Relaxed point defects in Cs2Zn3S2Te2 (Ima2)

Each is one defect in a periodic cell, named by the atoms that it adds and removes. Nearby atoms may have rearranged, and its site needn't be the most stable one. Unless it was free, the lattice is the bulk crystal's, which may come from another functional.

P in place of one S atom (Cs12PS11Te12Zn18, charge -1), loosely relaxed in r2SCAN:
54
Lattice="0 0 12.1399 -7.4951 9.1959 6.0699 -7.4951 -9.1959 6.0699" pbc="T T T"
Te -1.514 -1.714 1.591
Zn -0.012 0.007 2.907
S -1.293 1.331 4.44
Cs -3.751 -1.687 4.624
Zn -0.036 -0.013 5.945
Cs -3.735 1.67 7.53
Cs -3.853 -4.455 7.61
Te -6.015 -1.319 7.638
Te -9.025 1.44 7.645
Te -8.984 -4.747 7.657
Te -1.544 -1.387 7.683
Te -5.978 4.785 7.668
Zn -7.5 3.09 8.991
Zn -7.36 -3.155 9.075
Zn -7.528 -0.019 9.533
Zn -0.017 -0.001 9.56
Zn -7.485 6.148 9.551
Zn -7.412 -6.105 9.685
S -8.78 -1.7 10.533
S -6.253 1.712 10.513
S -8.761 4.446 10.53
P -6.055 -4.447 10.554
Cs -11.165 -4.539 10.671
Cs -3.82 -1.489 10.675
Cs -11.226 1.476 10.667
Cs -3.748 4.565 10.692
Zn -7.407 -3.15 11.958
Zn -7.495 3.081 12.017
Cs -3.864 -4.709 13.622
Cs -11.181 -1.379 13.715
Cs -3.711 1.411 13.734
Te -13.501 1.623 13.666
Te -5.966 4.456 13.74
Te -9.006 -4.405 13.771
Te -6.032 -1.629 13.773
Te -9.015 1.748 13.758
Zn -7.528 -6.134 15.076
Zn -7.504 0.058 15.092
Zn -7.486 6.146 15.065
Zn -7.508 -3.035 15.627
Zn -7.488 3.106 15.626
S -8.797 -7.499 16.602
S -6.24 -4.772 16.59
S -13.721 -1.337 16.591
S -8.782 -1.31 16.605
S -6.213 1.414 16.606
S -8.762 4.801 16.596
S -6.22 7.5 16.598
Cs -11.307 1.709 16.741
Zn -7.518 -6.133 18.098
Zn -7.504 0.06 18.082
Zn -7.489 6.142 18.082
Cs -11.142 -1.644 19.681
Te -13.502 1.344 19.832

P in place of one S atom (Cs12PS11Te12Zn18, charge +1), loosely relaxed in r2SCAN:
54
Lattice="0 0 12.1399 -7.4951 9.1959 6.0699 -7.4951 -9.1959 6.0699" pbc="T T T"
Te -1.472 -1.681 1.599
S -1.387 1.219 4.438
Cs -3.938 4.588 4.55
Cs -3.675 -1.556 4.657
Cs -3.904 1.577 7.48
Te -8.972 1.387 7.615
Te -6.021 -7.345 7.739
Te -9.084 -4.729 7.684
Te -1.496 -1.327 7.695
Te -5.935 4.783 7.683
Te -6.081 -1.602 7.855
Zn -7.459 3.067 8.969
Zn -7.726 -3.169 9.323
Zn -7.514 0.051 9.505
Zn -7.714 -6.16 9.616
Zn -7.474 6.145 9.554
S -6.199 1.707 10.503
S -8.751 4.406 10.49
S -8.985 -1.456 10.561
Cs -3.626 -1.259 10.685
Cs -11.259 1.462 10.67
P -6.776 -4.639 11.188
Zn -7.535 -2.456 11.989
Zn -7.495 3.035 11.983
Te -8.605 -4.739 13.034
Cs -11.015 4.727 13.478
Cs -11.265 -1.404 13.609
Te -8.974 1.658 13.748
Te -6.037 4.419 13.708
Te -5.932 -1.615 13.788
Cs -3.709 1.43 13.767
Zn -7.38 -6.107 14.986
Zn -14.963 0.019 15.054
Zn -7.471 0.054 15.133
Zn -7.492 6.149 15.073
Zn -7.465 -9.141 15.592
Zn -7.483 3.047 15.642
Zn -7.204 -2.939 15.759
S -8.727 -7.358 16.507
S -6.174 -4.776 16.556
S -8.719 -1.439 16.56
S -13.69 -1.342 16.583
S -8.741 4.774 16.6
S -6.227 7.523 16.596
Cs -11.19 -4.586 16.705
S -6.215 1.326 16.688
Cs -11.233 1.525 16.734
Zn -7.52 -6.062 18.104
Zn -14.984 -0.005 18.071
Zn -7.48 6.144 18.086
Zn -7.473 -0.113 18.161
Cs -11.277 -1.669 19.694
Cs -11.174 4.472 19.697
Te -13.416 1.336 19.787

P in place of one S atom (Cs12PS11Te12Zn18, charge +3), loosely relaxed in r2SCAN:
54
Lattice="0 0 12.1399 -7.4951 9.1959 6.0699 -7.4951 -9.1959 6.0699" pbc="T T T"
Te -1.362 -1.511 1.476
Cs -3.948 4.81 4.546
Cs -3.471 -1.926 4.625
S -1.6 1.033 4.607
Cs -3.958 1.619 7.27
Te -5.888 -1.449 7.533
Te -5.999 4.77 7.643
Te -8.989 1.248 7.727
Te -9.066 -4.847 7.804
Te -1.446 -1.286 7.85
Te -6.124 -7.081 8.062
Zn -7.379 -2.976 8.86
Zn -7.474 3.042 8.943
Zn -7.57 -9.084 9.147
P -7.157 -5.263 9.451
Zn -7.388 0.03 9.498
Zn -7.453 6.147 9.48
Zn -0.159 -0.132 9.848
S -6.13 1.728 10.444
S -8.751 4.426 10.441
S -8.565 -1.77 10.46
Cs -11.423 1.593 10.583
Cs -3.643 4.463 10.564
Cs -3.833 -0.976 10.749
Zn -7.9 -6.345 11.465
Zn -7.47 3.05 11.903
Zn -7.536 9.039 12.068
Zn -7.767 -2.659 12.359
Te -6.022 -7.381 13.181
Te -9.021 -4.699 13.344
Te -8.943 1.593 13.561
Te -5.995 4.416 13.635
Cs -11.424 -1.364 13.746
Cs -10.918 4.76 13.741
Te -5.901 -1.817 13.867
Cs -3.884 1.356 14.018
Zn -7.425 -6.092 15.008
Zn -7.505 -0.019 15.04
Zn -7.411 6.113 15.046
Zn -7.47 3.052 15.524
Zn -7.208 -2.924 15.951
S -8.638 -7.413 16.588
S -6.203 -4.811 16.62
S -8.788 -1.437 16.562
S -13.725 -1.334 16.583
S -6.317 1.325 16.58
S -8.681 4.777 16.557
Cs -10.845 1.468 16.712
Zn -7.428 6.164 18.044
Zn -7.516 -6.049 18.109
Zn -7.525 -0.048 18.084
Cs -11.476 -1.566 19.527
Cs -10.808 4.534 19.583
S -13.589 -1.642 22.638

P in place of one S atom (Cs12PS11Te12Zn18, atomic moments summing to 0.5 μB), loosely relaxed in r2SCAN:
54
Lattice="0 0 12.1399 -7.4951 9.1959 6.0699 -7.4951 -9.1959 6.0699" pbc="T T T"
Te -1.505 -1.699 1.604
S -1.29 1.342 4.438
Cs -3.769 -1.677 4.63
Zn -0.013 0.007 5.937
Cs -3.789 1.647 7.484
Cs -3.7 -4.474 7.6
Te -9 1.408 7.646
Te -9.028 -4.747 7.668
Te -1.509 -1.368 7.667
Te -5.968 4.778 7.673
Te -6.047 -1.45 7.755
Zn -7.489 -9.184 8.979
Zn -7.483 3.085 8.988
Zn -7.591 -3.122 9.156
Zn -7.539 0.022 9.539
Zn -7.48 -6.125 9.587
Zn -7.485 6.146 9.557
S -6.231 1.708 10.51
S -8.758 4.43 10.524
S -8.881 -1.606 10.556
Cs -11.25 -4.525 10.669
P -6.214 -4.483 10.67
Cs -3.719 -1.368 10.702
Cs -11.238 1.444 10.671
Zn -7.482 -2.888 11.961
Zn -7.491 3.065 12.009
Te -8.923 -4.433 13.641
Te -5.981 -1.624 13.742
Cs -11.222 -1.384 13.718
Te -13.483 1.695 13.707
Te -5.989 4.434 13.74
Cs -3.717 1.401 13.766
Te -8.99 1.707 13.754
Zn -7.467 -6.124 15.059
Zn -7.496 0.024 15.094
Zn -7.483 6.139 15.063
Zn -7.507 -9.178 15.62
Zn -7.469 -3.051 15.577
Zn -7.472 3.061 15.641
S -8.77 -7.448 16.577
S -6.22 -4.755 16.586
S -8.762 -1.374 16.587
S -13.714 -1.334 16.592
S -6.213 1.337 16.638
S -8.744 4.78 16.596
S -6.226 7.508 16.59
Cs -11.2 -4.627 16.71
Cs -11.264 1.645 16.74
Zn -7.499 -6.102 18.093
Zn -7.512 -0.03 18.107
Zn -7.486 6.144 18.085
Cs -11.236 -1.648 19.647
Cs -11.248 4.482 19.733
Te -13.477 1.357 19.808

P in place of one S atom (Cs12PS11Te12Zn18, charge +2, atomic moments summing to 0.5 μB), loosely relaxed in r2SCAN:
54
Lattice="0 0 12.1399 -7.4951 9.1959 6.0699 -7.4951 -9.1959 6.0699" pbc="T T T"
Te -1.418 -1.574 1.516
S -1.537 1.06 4.568
Cs -3.528 -1.905 4.658
Cs -3.916 1.612 7.279
Te -5.982 -1.417 7.626
Te -5.97 4.77 7.63
Te -8.999 1.301 7.672
Te -1.48 -1.348 7.817
Te -8.887 -4.892 7.872
Zn -7.475 3.072 8.931
Zn -7.508 -9.07 9.071
Zn -7.486 -2.876 9.099
Zn -7.433 0.101 9.505
Zn -7.459 6.149 9.474
P -6.998 -5.102 9.563
Zn -0.204 -0.125 9.802
S -6.129 1.768 10.441
S -8.75 4.431 10.45
Cs -11.371 -4.331 10.603
S -8.743 -1.566 10.564
Cs -11.374 1.525 10.566
Cs -3.829 -0.972 10.743
Zn -7.83 -6.292 11.4
Zn -7.452 3.083 11.915
Zn -7.557 9.024 12.041
Zn -7.825 -2.62 12.334
Te -9.021 -4.675 13.36
Te -8.916 1.632 13.595
Cs -11.342 -1.409 13.707
Te -5.968 4.422 13.654
Te -5.908 -1.805 13.817
Te -13.458 1.75 13.793
Cs -11.113 4.703 13.787
Cs -3.818 1.377 14.013
Zn -7.43 -6.094 15.01
Zn -7.481 -0.012 15.035
Zn -7.439 6.079 15.063
Zn -7.471 3.039 15.543
Zn -7.204 -2.949 15.909
S -8.692 -7.407 16.55
S -6.198 -4.826 16.605
S -13.72 -1.358 16.586
S -8.756 -1.434 16.552
S -6.272 1.316 16.577
Cs -10.997 1.447 16.637
S -8.704 4.745 16.572
S -6.159 7.546 16.56
Cs -11.089 -4.69 16.668
Zn -7.454 -6.161 18.137
Zn -7.511 -0.029 18.082
Zn -7.465 6.15 18.06
Te -13.534 1.746 19.299
Cs -11.435 -1.572 19.547
Cs -10.895 4.511 19.608
